Relaxed crystal structures

Ge7Si25 (P1), relaxed in r2SCAN:
{"group": "P1", "cell": {"a": 7.762, "b": 8.677, "c": 11.642, "alpha": 107.35, "beta": 90.01, "gamma": 116.57}, "sites": [["Ge", "1a", 0, 0, 0], ["Ge", "1a", 0.0375, 0.5658, 0.1286], ["Ge", "1a", 0.309, 0.1231, 0.747], ["Ge", "1a", 0.4374, 0.3738, 0.2505], ["Ge", "1a", 0.5945, 0.1821, 0.875], ["Ge", "1a", 0.6874, 0.8759, 0.2529], ["Ge", "1a", 0.7506, 0.5036, 0], ["Si", "1a", 0.0639, 0.6243, 0.7502], ["Si", "1a", 0.0932, 0.19, 0.8745], ["Si", "1a", 0.1254, 0.2509, 0.5012], ["Si", "1a", 0.1536, 0.8068, 0.6235], ["Si", "1a", 0.1919, 0.8805, 0.2548], ["Si", "1a", 0.2166, 0.4372, 0.377], ["Si", "1a", 0.2522, 0.4998, 0.9981], ["Si", "1a", 0.2821, 0.0585, 0.1259], ["Si", "1a", 0.3451, 0.687, 0.8748], ["Si", "1a", 0.3745, 0.7493, 0.5008], ["Si", "1a", 0.4083, 0.3161, 0.6234], ["Si", "1a", 0.4684, 0.9411, 0.38], ["Si", "1a", 0.499, 0.9956, 0.0025], ["Si", "1a", 0.5281, 0.5622, 0.1241], ["Si", "1a", 0.5626, 0.6259, 0.7488], ["Si", "1a", 0.6278, 0.2527, 0.5021], ["Si", "1a", 0.657, 0.8115, 0.6237], ["Si", "1a", 0.7219, 0.4376, 0.3766], ["Si", "1a", 0.7805, 0.0645, 0.1269], ["Si", "1a", 0.815, 0.1227, 0.7478], ["Si", "1a", 0.8432, 0.6866, 0.8707], ["Si", "1a", 0.8755, 0.748, 0.5001], ["Si", "1a", 0.9077, 0.3129, 0.6261], ["Si", "1a", 0.9374, 0.3735, 0.2525], ["Si", "1a", 0.9726, 0.9389, 0.3784]]}

GeSi4 (I41/a), relaxed in r2SCAN:
{"group": "I4_1/a", "origin": 1, "cell": {"a": 8.671, "c": 5.484}, "sites": [["Ge", "4a", 0, 0, 0], ["Si", "16f", 0.2016, 0.1013, 0.2544]]}

Ru4GeSi3 (R3), relaxed in r2SCAN:
{"group": "R3", "cell": {"a": 6.68, "c": 8.286}, "sites": [["Ru", "3a", 0, 0, 0.13], ["Ru", "9b", 0.3359, 0.4171, 0.2877], ["Ge", "3a", 0, 0, 0.8378], ["Si", "9b", 0.9485, 0.2211, 0.3867]]}

K4Ge3Si16B4 (P-43n), relaxed in r2SCAN:
{"group": "P-43n", "cell": {"a": 9.941}, "sites": [["K", "2a", 0, 0, 0], ["K", "6c", 0.25, 0.5, 0], ["Ge", "6d", 0.25, 0, 0.5], ["B", "8e", 0.1833, 0.1833, 0.1833], ["Si", "8e", 0.8041, 0.8041, 0.8041], ["Si", "24i", 0.0132, 0.2916, 0.1241]]}

Ba2GeSi3 (Pnma), relaxed in r2SCAN:
{"group": "Pnma", "cell": {"a": 9.061, "b": 6.783, "c": 11.612}, "sites": [["Ba", "4c", 0.0141, 0.25, 0.6947], ["Ba", "4c", 0.8433, 0.25, 0.0941], ["Ge", "4c", 0.4229, 0.25, 0.0909], ["Si", "4c", 0.1978, 0.25, 0.9665], ["Si", "8d", 0.1943, 0.0738, 0.1444]]}
